Relaxed crystal structures

Ti4Si2O11 (P-1), relaxed in r2SCAN:
{"group": "P-1", "cell": {"a": 4.939, "b": 4.948, "c": 7.575, "alpha": 82.49, "beta": 88.21, "gamma": 81.94}, "sites": [["Ti", "2i", 0.5286, 0.7319, 0.0928], ["Ti", "2i", 0.7069, 0.6808, 0.4757], ["Si", "2i", 0.9599, 0.156, 0.204], ["O", "2i", 0.7556, 0.3598, 0.0618], ["O", "2i", 0.2671, 0.0932, 0.1178], ["O", "2i", 0.8342, 0.864, 0.2427], ["O", "2i", 0.9744, 0.3062, 0.3839], ["O", "2i", 0.442, 0.5568, 0.3344], ["O", "1f", 0.5, 0, 0.5]]}

Ti2SiO6 (P-1), relaxed in r2SCAN:
{"group": "P-1", "cell": {"a": 5.071, "b": 4.843, "c": 8.431, "alpha": 89.34, "beta": 71.97, "gamma": 80.62}, "sites": [["Ti", "2i", 0.1864, 0.6445, 0.6199], ["Ti", "2i", 0.2223, 0.6699, 0.9749], ["Si", "2i", 0.5983, 0.081, 0.7282], ["O", "2i", 0.5181, 0.2757, 0.5839], ["O", "2i", 0.9351, 0.97, 0.6742], ["O", "2i", 0.4363, 0.8107, 0.7575], ["O", "2i", 0.5226, 0.2814, 0.9002], ["O", "2i", 0.0378, 0.4971, 0.8422], ["O", "1a", 0, 0, 0], ["O", "1g", 0, 0.5, 0.5]]}

Ti2SiO6 (Fdd2), relaxed in r2SCAN:
{"group": "Fdd2", "cell": {"a": 17.613, "b": 5.432, "c": 8.488}, "sites": [["Ti", "16b", 0.0865, 0.9846, 0.018], ["Si", "8a", 0, 0, 0.654], ["O", "16b", 0.0009, 0.2526, 0.0405], ["O", "16b", 0.0755, -0.0178, 0.7691], ["O", "16b", 0.0975, -0.0069, 0.2286]]}
